Relaxed structures from a DFT study of an O vacancy near the interface of Hf0.5Zr0.5O2/SiO2 on Si(001)

They can include metastable forms and reference structures, such as a clean host or a free molecule. Learned potentials proposed many of the starting structures, and made any amorphous part.

A periodic cell (H4Hf17O129Si122Zr16, charge +1, net moment 1 μB), relaxed in r2SCAN:
288
Lattice="10.8885 0 0 0 10.8885 0 1.0861 -0.355 38.0228" pbc="T T T"
O 2.865 2.756 0.111
O 8.328 8.132 0.169
Si 4.047 3.878 0.273
Si 9.469 9.291 0.27
Si 1.613 1.754 0.419
Si 2.02 7.075 0.403
Si 4.115 9.411 0.409
Si 7.216 6.987 0.486
Si 7.525 1.822 0.587
Si 9.197 3.599 0.598
Si 0.251 8.175 1.548
Si 2.845 0.077 1.609
Si 5.684 2.81 1.649
Si 8.498 0.042 1.722
Si 3.052 5.483 1.723
Si 5.647 8.217 1.727
Si 0.119 2.791 1.845
Si 8.326 5.409 1.788
Si 4.282 1.407 2.972
Si 9.793 6.821 2.996
Si 1.542 9.562 2.995
Si 7.042 9.595 3.042
Si 1.573 4.184 3.067
Si 4.361 6.832 3.125
Si 9.801 1.324 3.191
Si 6.939 4.135 3.15
Si 5.639 0.055 4.376
Si 8.36 2.736 4.43
Si 2.939 2.766 4.372
Si 0.226 5.519 4.434
Si 2.925 8.218 4.377
Si 8.412 8.194 4.365
Si 0.271 -0.021 4.49
Si 5.661 5.496 4.53
Si 1.617 1.404 5.785
Si 6.99 1.395 5.771
Si 4.261 4.112 5.793
Si 9.741 4.123 5.767
Si 1.577 6.879 5.774
Si 7.068 6.867 5.803
Si 9.743 9.53 5.787
Si 4.292 9.574 5.756
Si 8.37 0.032 7.102
Si 0.22 2.761 7.123
Si 5.644 2.76 7.13
Si 2.919 5.506 7.123
Si 5.668 8.224 7.13
Si 2.959 0.049 7.155
Si 8.402 5.481 7.158
Si 0.213 8.193 7.155
Si 4.321 1.411 8.518
Si 9.721 1.397 8.467
Si 7.001 4.117 8.489
Si 1.568 4.152 8.477
Si 4.297 6.845 8.485
Si 9.75 6.844 8.53
Si 1.575 9.562 8.494
Si 7.033 9.585 8.49
Si 11.06 0.016 9.821
Si 8.348 2.742 9.841
Si 2.959 2.823 9.822
Si 5.697 0.052 9.862
Si 5.651 5.484 9.853
Si 11.108 5.481 9.872
Si 2.954 8.214 9.854
Si 8.37 8.219 9.865
Si 1.566 1.421 11.06
Si 9.686 4.129 11.173
Si 1.587 6.856 11.217
Si 6.986 6.866 11.209
Si 4.359 9.564 11.2
Si 7.026 1.391 11.274
Si 4.313 4.146 11.262
Si 9.706 9.576 11.258
Si 2.974 0.128 12.388
Si 11.057 2.7 12.409
Si 8.35 5.521 12.545
Si 5.673 2.765 12.635
Si 2.966 5.552 12.609
Si 5.675 8.205 12.648
Si 11.108 8.214 12.572
Si 8.325 -0.004 12.689
Si 1.515 4.081 13.698
Si 1.673 9.649 13.727
Si 4.278 1.357 13.924
Si 9.779 1.376 13.902
Si 9.724 6.867 13.933
Si 7.016 4.178 13.968
Si 4.248 6.938 14.084
Si 6.997 9.522 14.159
Si 2.606 2.552 15.044
Si 0.545 0.228 15.127
Si 8.715 3.04 15.131
Si 10.928 5.23 15.063
Si 3.278 8.826 15.217
Si 5.092 10.449 15.238
Si 5.864 5.763 15.321
Si 8.219 7.883 15.47
O 1.562 1.419 15.612
O 9.829 4.135 15.674
O 7.044 6.794 15.779
H 0.813 5.859 16.159
O 8.082 2.29 16.438
O 3.035 3.398 16.372
O 11.136 10.262 16.506
H 5.359 -0.01 16.642
O 5.221 5.292 16.746
O 2.488 8.741 16.691
O 8.863 8.126 16.981
Si 1.224 9.396 17.486
Si 2.547 3.44 17.907
Si 7.869 2.684 17.98
O 1.041 4.067 18.04
O 9.969 5.936 18.044
O 6.425 3.407 18.122
Si 5.312 4.582 18.178
Si 9.768 7.534 18.194
O 11.218 8.236 18.168
O 2.527 1.94 18.478
O 9.208 3.478 18.464
O 3.794 4.199 18.646
Si 10.467 4.506 18.626
O 1.78 10.322 18.69
O 7.703 1.333 18.828
O 5.909 5.544 19.349
Si 1.932 0.835 19.462
O 9.066 7.811 19.667
O 11.364 1.393 19.985
O 6.704 10.073 19.972
Si 7.582 0.533 20.199
O 10.698 4.653 20.224
O 9.117 0.221 20.68
O 2.894 0.651 20.744
Si 6.361 5.167 20.857
O 7.815 4.516 21.111
Si 10.387 1.045 21.208
Hf 6.015 8.75 21.244
Si 9.254 8.007 21.263
O 6.983 1.381 21.452
O 5.289 4.115 21.523
O 6.369 6.645 21.557
O 4.147 8.243 21.656
O 10.395 8.975 21.726
Zr 9.698 4.455 21.842
O 3.322 5.777 21.764
O 7.882 8.541 22.049
O 9.377 6.584 22.1
O 9.942 2.351 22.16
O 2.776 3.217 22.201
O 1.607 7.671 22.232
Si 3.897 4.368 22.271
O 11.25 0.317 22.391
Si 3.114 7.248 22.379
Hf 2.981 1.076 22.64
O 5.649 10.124 22.647
O 11.28 4.801 23.191
Zr 0.808 9.228 23.191
Hf 6.586 0.911 23.298
O 2.759 9.995 23.282
Zr 7.596 6.76 23.374
O 4.723 1.747 23.47
O 6.38 5.17 23.836
O 1.622 1.835 23.859
O 3.869 4.547 23.949
O 8.828 4.896 23.976
Hf 10.508 1.412 24.139
O 3.471 7.292 24.057
O 8.511 0.842 24.207
Hf 1.834 3.839 24.213
O 5.966 7.75 24.26
Zr 4.519 9.379 24.346
Zr 10.508 6.056 24.723
O 8.851 7.467 24.81
O 11.565 7.852 24.776
O 10.944 10.507 24.87
Hf 5.003 6.035 25.047
O 6.665 2.181 25.076
O 6.191 10.485 25.09
Zr 7.424 4.061 25.247
O 3.675 0.313 25.286
O 10.977 3.029 25.361
O 1.449 5.495 25.488
Zr 4.523 2.277 25.636
O 2.707 3.054 25.948
O 5.49 4.147 26.148
Hf 2.2 7.347 26.145
Zr 7.662 0.365 26.156
O 3.79 8.799 26.207
O 6.896 6.134 26.311
O 9.858 5.929 26.632
O 3.798 6.13 26.618
O 8.702 9.584 26.56
Hf 8.47 7.499 26.823
O 9.644 1.237 26.895
Hf 10.636 10.265 26.9
O 1.419 0.773 27.032
O 1.417 9.11 27.039
O 8.002 3.77 27.1
Zr 3.121 10.569 27.1
Hf 1.043 2.736 27.239
O 4.531 1.319 27.425
O 7.211 1.219 27.956
O 10.106 7.908 28.049
Zr 6.561 4.965 28.116
O 1.877 6.812 28.144
O 10.425 3.823 28.217
Hf 8.902 2.433 28.443
O 2.316 3.775 28.399
Zr 3.441 5.491 28.628
O 8.164 6.166 28.662
O 4.942 3.842 28.753
Hf 10.085 5.797 28.822
O 5.288 6.543 28.896
O 10.656 10.32 28.958
Zr 0.899 8.485 29.144
O 2.787 9.702 29.099
Zr 5.612 1.893 29.184
O 0.927 1.883 29.445
O 7.353 3.389 29.48
Hf 5.844 8.441 29.471
O 5.439 10.504 29.576
O 3.766 1.504 29.989
O 11.093 6.893 30.226
O 9.234 1.771 30.315
Hf 2.387 2.962 30.298
O 7.452 8.271 30.433
O 2.865 5.128 30.471
Zr 10.919 0.466 30.709
Hf 3.698 10.405 30.662
O 9.631 4.6 30.772
O 4.563 8.531 31.004
O 11.74 9.334 31.043
O 5.889 2.457 31.311
Zr 7.948 3.2 31.509
O 1.999 0.827 31.687
O 1.095 3.626 31.775
Si 10.621 4.462 32.038
Si 7.753 8.4 32.026
O 3.559 3.368 32.121
O 7.098 4.931 32.114
O 2.446 7.204 32.344
O 9.195 7.803 32.294
Hf 11.181 7.825 32.287
O 9.92 0.135 32.428
O 7.514 9.943 32.416
Si 4.877 2.57 32.582
Zr 2.561 5.157 32.603
O 11.264 5.773 32.717
O 7.816 1.686 32.753
O 6.539 7.577 32.815
O 3.237 9.814 32.788
O 4.29 1.083 32.94
O 4.768 5.935 33.048
Si 8.437 0.235 33.062
Si 2.772 0.451 33.095
O 9.766 3.576 33.135
Hf 4.098 7.938 33.074
Si 6.42 5.927 33.166
O 5.469 3.296 33.914
O 11.212 8.732 34.031
O 1.947 0.763 34.405
O 2.461 5.224 34.548
O 7.236 5.82 34.566
O 8.269 0.051 34.673
Si 9.999 3.431 34.809
O 3.448 7.628 34.915
O 11.53 2.879 35.123
O 8.801 2.507 35.33
O 9.671 4.914 35.346
O 9.284 7.47 35.316
O 3.502 2.543 35.375
Si 1.974 1.956 35.525
Si 5.13 2.803 35.456
Si 10.767 8.163 35.472
O 6.209 1.572 35.609
Si 8.519 6.06 35.556
Si 2.465 6.484 35.571
Si 7.821 1.247 35.671
O 11.846 7.011 35.828
O 5.452 3.829 36.678
O 10.818 9.259 36.689
O 1.883 1.282 36.988
O 2.889 5.911 37.021
O 7.89 6.002 37.046
O 8.169 0.804 37.167
H 5.841 9.622 37.212
H 10.756 3.65 37.28
O 4.111 7.923 37.957

A periodic cell (H4Hf17O129Si122Zr16, charge +1, net moment 1 μB), relaxed in r2SCAN:
288
Lattice="10.8885 0 0 0 10.8885 0 1.0861 -0.355 38.0228" pbc="T T T"
O 2.855 2.748 0.121
O 8.32 8.124 0.17
Si 4.029 3.877 0.298
Si 9.455 9.289 0.267
Si 1.591 1.758 0.421
Si 1.996 7.067 0.403
Si 4.097 9.399 0.418
Si 7.196 6.994 0.496
Si 7.505 1.815 0.566
Si 9.178 3.592 0.602
Si 2.822 0.067 1.61
Si 0.234 8.169 1.552
Si 8.475 0.036 1.714
Si 5.67 2.795 1.655
Si 3.024 5.477 1.734
Si 5.63 8.213 1.744
Si 8.303 5.401 1.79
Si 0.099 2.783 1.856
Si 4.268 1.39 2.977
Si 9.778 6.807 3
Si 1.529 9.549 3.004
Si 1.557 4.17 3.08
Si 4.345 6.819 3.134
Si 7.031 9.587 3.051
Si 9.782 1.308 3.193
Si 6.927 4.118 3.158
Si 5.625 0.039 4.387
Si 2.926 2.748 4.381
Si 8.347 2.718 4.441
Si 0.209 5.503 4.446
Si 2.911 8.202 4.39
Si 8.4 8.178 4.373
Si 0.253 -0.038 4.497
Si 5.646 5.477 4.538
Si 1.606 1.381 5.795
Si 6.98 1.373 5.785
Si 4.251 4.089 5.806
Si 9.732 4.1 5.78
Si 7.057 6.845 5.811
Si 1.567 6.856 5.787
Si 9.734 9.507 5.8
Si 4.284 9.553 5.769
Si 8.36 0.004 7.118
Si 0.213 2.736 7.138
Si 5.636 2.737 7.145
Si 2.908 5.478 7.138
Si 5.66 8.198 7.144
Si 2.95 0.025 7.167
Si 8.392 5.457 7.17
Si 0.204 8.167 7.17
Si 4.315 1.384 8.532
Si 9.717 1.365 8.482
Si 1.563 4.12 8.499
Si 7 4.087 8.506
Si 4.294 6.813 8.498
Si 9.745 6.812 8.545
Si 1.57 9.533 8.508
Si 7.028 9.552 8.511
Si 11.056 -0.018 9.838
Si 2.955 2.787 9.845
Si 5.693 0.026 9.879
Si 8.348 2.709 9.86
Si 5.647 5.449 9.869
Si 11.099 5.445 9.894
Si 2.95 8.18 9.865
Si 8.368 8.182 9.886
Si 1.563 1.38 11.085
Si 9.688 4.081 11.206
Si 1.586 6.82 11.231
Si 6.99 6.818 11.23
Si 4.354 9.533 11.208
Si 7.03 1.359 11.296
Si 4.318 4.106 11.283
Si 9.707 9.538 11.278
Si 2.965 0.08 12.413
Si 11.065 2.653 12.45
Si 2.966 5.511 12.62
Si 8.341 5.46 12.58
Si 5.681 8.178 12.644
Si 11.11 8.172 12.592
Si 8.331 -0.039 12.71
Si 5.679 2.727 12.666
Si 1.536 4.034 13.733
Si 1.67 9.601 13.766
Si 4.285 1.302 13.938
Si 9.79 1.319 13.947
Si 9.733 6.808 13.942
Si 7.018 4.119 14.036
Si 4.258 6.91 14.064
Si 7.003 9.479 14.168
Si 2.632 2.5 15.078
Si 10.94 5.178 15.087
Si 0.562 0.176 15.188
Si 8.733 2.97 15.197
Si 3.286 8.765 15.235
Si 5.856 5.756 15.326
Si 5.097 10.396 15.256
Si 8.237 7.838 15.465
O 1.572 1.383 15.638
O 9.849 4.08 15.712
O 7.057 6.76 15.798
H 0.842 5.813 16.166
O 3.085 3.29 16.43
O 8.163 2.198 16.527
O 11.211 10.244 16.599
H 5.366 -0.056 16.658
O 5.123 5.375 16.738
O 2.502 8.638 16.709
O 8.918 8.097 16.954
Si 1.295 9.343 17.552
Si 7.856 2.703 18.026
Si 2.589 3.355 17.963
O 6.46 3.52 17.972
O 10.027 5.899 17.985
O 1.06 3.946 18.058
Si 5.296 4.627 18.143
Si 9.794 7.493 18.182
O 11.234 8.226 18.242
O 9.215 3.463 18.535
O 2.659 1.885 18.616
Si 10.502 4.478 18.615
O 3.809 4.194 18.663
O 1.977 10.228 18.732
O 7.488 1.469 18.982
O 5.91 5.565 19.323
Si 2.064 0.73 19.552
O 9.012 7.715 19.625
O 11.448 1.217 19.951
O 6.646 10.067 20.009
O 10.757 4.731 20.195
Si 7.53 0.53 20.273
O 9.112 0.203 20.504
Si 6.372 5.185 20.822
O 2.929 0.567 20.913
Si 10.377 0.981 21.106
O 7.833 4.566 21.11
Si 9.241 7.98 21.206
Hf 6.013 8.784 21.33
O 5.318 4.128 21.501
O 6.358 6.655 21.534
O 10.435 8.931 21.541
O 7.069 1.216 21.661
Zr 9.747 4.431 21.79
O 3.303 5.723 21.753
O 10.028 2.375 21.934
O 4.154 8.229 21.942
O 7.894 8.556 22.033
O 9.394 6.585 22.093
O 2.873 3.122 22.243
O 1.565 7.627 22.223
Si 3.934 4.328 22.274
O 11.004 0.243 22.418
Si 3.047 7.156 22.432
O 5.425 10.264 22.609
Hf 3.162 1.016 22.81
O 11.334 4.746 23.145
Zr 0.697 9.194 23.144
Zr 7.622 6.616 23.322
O 2.586 9.944 23.332
Hf 6.599 0.85 23.543
O 4.927 1.947 23.6
O 1.597 1.764 23.786
O 3.888 4.538 23.944
O 8.893 4.846 23.95
O 6.495 5.017 23.903
Hf 10.432 1.506 24.017
O 8.414 1.951 24.044
O 3.383 7.176 24.103
O 5.915 7.614 24.075
Hf 1.859 3.782 24.209
Zr 4.462 9.184 24.16
Zr 10.505 5.999 24.689
O 11.501 7.83 24.728
O 8.796 7.43 24.783
O 6.28 10.153 24.938
O 10.518 10.587 24.854
Hf 5.061 5.95 25.042
O 3.745 0.339 25.102
Zr 7.567 3.617 25.067
O 10.999 3.047 25.317
O 1.445 5.462 25.45
O 6.591 1.691 25.596
Zr 4.544 2.274 25.736
O 2.693 2.987 25.977
O 5.637 4.068 26.033
Hf 2.163 7.312 26.07
O 3.717 8.762 26.08
O 6.696 6.423 26.43
O 3.784 6.044 26.567
O 9.891 5.967 26.611
Zr 6.768 -0.094 26.789
Hf 8.471 7.453 26.778
O 8.435 9.625 26.823
O 1.407 0.747 26.929
O 1.285 9.134 26.931
Hf 10.459 10.38 26.898
Zr 3.03 10.494 26.935
O 8.027 3.803 26.968
O 9.878 1.42 27.142
Hf 0.936 2.696 27.23
O 4.709 0.976 27.389
Zr 6.53 4.98 27.977
O 1.885 6.848 28.09
O 10.072 7.915 28.063
O 7.262 1.203 28.274
O 10.42 3.921 28.264
O 2.247 3.776 28.389
Hf 8.884 2.542 28.472
O 4.911 3.767 28.568
Zr 3.39 5.476 28.565
O 8.137 6.175 28.576
Hf 10.069 5.866 28.844
O 5.227 6.524 28.881
O 2.852 9.691 28.927
O 10.618 10.32 28.975
Zr 0.903 8.533 29.061
Zr 5.594 1.94 29.303
O 0.917 1.879 29.427
O 7.311 3.526 29.48
Hf 5.627 8.454 29.493
O 5.372 10.556 29.75
O 3.7 1.55 29.957
O 11.137 6.97 30.211
Hf 2.331 3.012 30.297
O 9.269 1.917 30.354
O 2.878 5.151 30.445
O 7.302 8.3 30.353
Hf 3.53 10.438 30.618
Zr 10.886 0.518 30.684
O 9.583 4.734 30.79
O 4.39 8.532 30.996
O 1.028 9.415 30.977
O 5.841 2.559 31.336
Zr 7.933 3.303 31.503
O 1.972 0.923 31.702
O 1.044 3.734 31.75
Si 7.708 8.479 31.924
Si 10.579 4.572 32.047
O 3.507 3.428 32.136
O 7.073 5.011 32.129
O 9.189 7.945 32.128
Hf 11.182 7.931 32.23
O 7.464 10.022 32.316
O 9.883 0.137 32.387
O 2.407 7.277 32.371
Si 4.832 2.659 32.618
Zr 2.524 5.235 32.575
O 7.807 1.753 32.709
O 11.222 5.885 32.718
O 6.54 7.659 32.785
O 3.219 9.901 32.793
Si 8.393 0.284 33.007
O 4.269 1.177 32.994
O 4.744 6.033 33.044
Si 2.759 0.539 33.105
O 9.739 3.664 33.136
Hf 4.049 8.016 33.109
Si 6.395 6.021 33.162
O 5.434 3.389 33.94
O 11.167 8.772 34.01
O 1.916 0.828 34.409
O 2.442 5.262 34.523
O 8.205 0.089 34.617
O 7.187 5.903 34.573
Si 9.968 3.483 34.809
O 3.401 7.673 34.937
O 11.501 2.939 35.129
O 8.781 2.53 35.302
O 9.243 7.513 35.3
O 3.472 2.604 35.397
O 9.617 4.954 35.361
Si 1.945 2.013 35.536
Si 5.102 2.857 35.473
Si 10.732 8.191 35.452
Si 7.79 1.278 35.641
O 6.182 1.623 35.595
Si 8.474 6.109 35.561
Si 2.423 6.506 35.566
O 11.8 7.027 35.799
O 5.434 3.858 36.711
O 10.796 9.269 36.686
O 1.854 1.321 36.991
O 2.838 5.922 37.014
O 8.152 0.821 37.132
O 7.848 6.04 37.051
H 5.827 9.609 37.222
H 10.742 3.649 37.287
O 4.103 7.904 37.962

A periodic cell (H4Hf17O129Si122Zr16, charge +1, net moment 1 μB), relaxed in r2SCAN:
288
Lattice="10.8885 0 0 0 10.8885 0 1.0861 -0.355 38.0228" pbc="T T T"
O 2.859 2.758 0.125
O 8.328 8.134 0.164
Si 4.035 3.886 0.295
Si 9.459 9.303 0.261
Si 1.596 1.769 0.432
Si 2.004 7.086 0.411
Si 4.107 9.415 0.419
Si 7.201 7.005 0.488
Si 7.512 1.825 0.565
Si 9.186 3.603 0.601
Si 2.831 0.08 1.613
Si 0.239 8.187 1.551
Si 8.484 0.048 1.713
Si 5.678 2.807 1.652
Si 3.035 5.49 1.733
Si 5.64 8.225 1.742
Si 8.311 5.414 1.783
Si 0.105 2.798 1.861
Si 4.278 1.403 2.976
Si 9.786 6.819 2.995
Si 1.538 9.561 3.003
Si 7.042 9.598 3.049
Si 1.567 4.184 3.081
Si 4.357 6.83 3.132
Si 9.791 1.318 3.193
Si 6.937 4.129 3.154
Si 5.637 0.051 4.385
Si 8.357 2.73 4.438
Si 2.937 2.761 4.38
Si 0.219 5.518 4.442
Si 2.922 8.213 4.386
Si 8.411 8.189 4.371
Si 0.265 -0.026 4.497
Si 5.658 5.489 4.535
Si 1.618 1.393 5.793
Si 6.992 1.385 5.782
Si 4.264 4.101 5.803
Si 9.743 4.112 5.775
Si 1.579 6.868 5.783
Si 7.07 6.856 5.808
Si 9.746 9.518 5.797
Si 4.296 9.563 5.765
Si 8.372 0.017 7.113
Si 0.225 2.749 7.133
Si 5.648 2.748 7.141
Si 2.922 5.491 7.133
Si 5.673 8.21 7.139
Si 2.963 0.036 7.163
Si 8.405 5.468 7.166
Si 0.217 8.179 7.166
Si 4.33 1.393 8.527
Si 9.731 1.376 8.477
Si 1.577 4.131 8.492
Si 7.013 4.098 8.501
Si 4.307 6.824 8.493
Si 9.76 6.823 8.54
Si 1.584 9.544 8.504
Si 7.042 9.563 8.504
Si 11.07 -0.006 9.833
Si 2.97 2.799 9.838
Si 5.708 0.035 9.874
Si 8.363 2.72 9.854
Si 5.662 5.461 9.864
Si 11.116 5.457 9.888
Si 2.965 8.192 9.861
Si 8.383 8.194 9.878
Si 1.58 1.392 11.076
Si 9.704 4.094 11.197
Si 1.602 6.83 11.226
Si 7.006 6.831 11.222
Si 4.371 9.541 11.205
Si 7.045 1.368 11.29
Si 4.333 4.116 11.275
Si 9.722 9.549 11.272
Si 2.983 0.093 12.405
Si 11.081 2.664 12.439
Si 2.983 5.522 12.614
Si 8.361 5.476 12.568
Si 5.699 8.186 12.642
Si 11.126 8.184 12.585
Si 8.347 -0.029 12.704
Si 5.694 2.737 12.657
Si 1.551 4.045 13.722
Si 1.69 9.611 13.755
Si 4.302 1.314 13.931
Si 9.81 1.33 13.936
Si 9.75 6.822 13.939
Si 7.04 4.131 14.015
Si 4.279 6.913 14.064
Si 7.021 9.489 14.165
Si 2.647 2.511 15.065
Si 10.959 5.19 15.078
Si 0.582 0.185 15.176
Si 8.752 2.986 15.178
Si 3.307 8.772 15.222
Si 5.114 10.406 15.249
Si 5.882 5.754 15.321
Si 8.254 7.848 15.467
O 1.59 1.392 15.63
O 9.866 4.093 15.701
O 7.074 6.769 15.794
H 0.859 5.824 16.159
O 3.098 3.311 16.413
O 8.168 2.216 16.501
O 11.226 10.247 16.584
H 5.378 -0.047 16.652
O 5.172 5.343 16.735
O 2.519 8.641 16.694
O 8.93 8.103 16.961
Si 1.312 9.346 17.534
Si 2.601 3.366 17.946
Si 7.881 2.685 18.012
O 6.463 3.468 18.012
O 1.074 3.958 18.045
O 10.04 5.904 17.983
Si 5.319 4.602 18.146
Si 9.815 7.497 18.181
O 11.256 8.227 18.228
O 9.229 3.465 18.518
O 2.665 1.889 18.582
Si 10.515 4.48 18.607
O 3.822 4.194 18.655
O 1.992 10.232 18.714
O 7.578 1.412 18.938
O 5.935 5.545 19.322
Si 2.068 0.739 19.522
O 9.056 7.722 19.636
O 11.443 1.222 19.906
O 6.685 10.052 20.013
O 10.767 4.719 20.189
Si 7.559 0.522 20.263
O 9.128 0.193 20.581
Si 6.378 5.163 20.825
O 2.932 0.587 20.884
Si 10.422 0.98 21.107
O 7.841 4.552 21.124
Si 9.273 7.968 21.221
Hf 6.043 8.76 21.326
O 5.319 4.108 21.498
O 6.359 6.631 21.541
O 7.038 1.265 21.6
O 10.445 8.937 21.589
Zr 9.76 4.418 21.787
O 3.337 5.738 21.778
O 10.064 2.365 21.947
O 4.187 8.237 21.942
O 7.916 8.516 22.04
O 9.429 6.564 22.09
O 2.848 3.146 22.235
O 1.602 7.632 22.244
Si 3.939 4.325 22.277
O 11.138 0.271 22.388
Si 3.088 7.174 22.454
O 5.52 10.222 22.627
Hf 3.127 1.022 22.787
O 11.344 4.733 23.152
Zr 0.744 9.209 23.157
Zr 7.639 6.585 23.31
O 2.654 9.949 23.349
Hf 6.587 0.891 23.482
O 4.881 1.915 23.551
O 1.622 1.788 23.837
O 8.912 4.815 23.927
O 6.501 4.995 23.912
Hf 10.455 1.509 24.018
O 8.426 1.92 24.02
O 3.903 4.522 23.952
O 3.423 7.193 24.129
O 5.953 7.608 24.108
Hf 1.877 3.797 24.215
Zr 4.538 9.207 24.221
Zr 10.53 5.994 24.676
O 11.521 7.83 24.737
O 8.82 7.352 24.775
O 10.581 10.56 24.785
O 6.335 10.213 24.971
O 3.754 0.358 25.148
Zr 7.583 3.62 25.065
Hf 5.079 5.94 25.064
O 10.974 3.008 25.373
O 6.578 1.765 25.541
O 1.468 5.469 25.451
Zr 4.53 2.282 25.746
O 2.693 3.056 25.997
O 5.633 4.075 26.073
Hf 2.206 7.325 26.073
O 3.741 8.809 26.123
O 6.712 6.388 26.438
Zr 7.26 0.038 26.626
O 9.927 5.893 26.608
O 3.807 6.053 26.589
O 8.603 9.424 26.664
Hf 8.502 7.356 26.778
Hf 10.489 10.3 26.829
O 1.271 0.794 26.912
O 9.278 1.095 26.928
O 1.307 9.129 26.915
Zr 2.996 10.56 26.941
O 8.009 3.781 26.976
Hf 1.029 2.776 27.26
O 4.449 1.196 27.467
Zr 6.524 4.967 27.991
O 1.941 6.898 28.102
O 10.097 7.823 28.09
O 10.365 3.795 28.222
O 7.096 1.144 28.316
Hf 8.794 2.44 28.416
O 2.234 3.881 28.429
Zr 3.447 5.56 28.633
O 8.164 6.113 28.597
O 4.887 3.866 28.661
Hf 10.085 5.79 28.857
O 5.266 6.603 28.878
O 2.804 9.737 28.926
O 10.605 10.322 28.915
Zr 0.892 8.504 29.058
Zr 5.494 1.933 29.302
O 0.947 1.888 29.394
O 7.31 3.469 29.452
Hf 5.645 8.542 29.483
O 5.302 10.6 29.778
O 3.644 1.569 30.047
O 11.159 6.916 30.216
O 9.261 1.867 30.291
Hf 2.319 3.057 30.316
O 7.316 8.35 30.34
O 2.88 5.189 30.489
Zr 10.876 0.513 30.644
Hf 3.472 10.436 30.639
O 9.588 4.697 30.784
O 4.381 8.543 30.984
O 0.999 9.399 30.958
O 5.822 2.561 31.343
Zr 7.913 3.282 31.475
O 1.913 0.899 31.73
O 1.033 3.733 31.766
Si 7.709 8.473 31.919
Si 10.565 4.566 32.062
O 7.068 4.99 32.117
O 9.184 7.922 32.116
O 3.488 3.436 32.156
Hf 11.176 7.919 32.228
O 7.462 10.005 32.349
O 9.88 0.123 32.352
O 2.398 7.277 32.385
Si 4.811 2.65 32.621
Zr 2.513 5.237 32.606
O 7.816 1.741 32.683
O 11.204 5.878 32.737
O 6.535 7.64 32.755
O 3.189 9.89 32.808
Si 8.403 0.276 33.001
O 4.231 1.173 32.998
O 4.74 6.024 33.048
Si 2.723 0.528 33.121
O 9.728 3.657 33.145
Si 6.392 6.007 33.149
Hf 4.051 8.015 33.097
O 5.427 3.374 33.942
O 11.157 8.778 33.999
O 1.898 0.817 34.437
O 2.439 5.269 34.55
O 8.231 0.107 34.615
O 7.196 5.901 34.556
Si 9.963 3.488 34.817
O 3.415 7.679 34.934
O 11.495 2.94 35.136
O 8.767 2.548 35.313
O 9.244 7.52 35.295
O 3.467 2.598 35.405
O 9.623 4.963 35.365
Si 10.731 8.204 35.447
Si 1.937 2.013 35.549
Si 5.098 2.848 35.475
Si 7.793 1.282 35.644
O 6.181 1.614 35.597
Si 8.476 6.116 35.554
Si 2.43 6.526 35.575
O 11.808 7.052 35.801
O 5.436 3.857 36.706
O 10.791 9.287 36.678
O 1.848 1.33 37.008
O 2.841 5.942 37.024
O 7.845 6.054 37.043
O 8.158 0.823 37.133
H 5.837 9.624 37.223
H 10.754 3.659 37.288
O 4.112 7.92 37.966
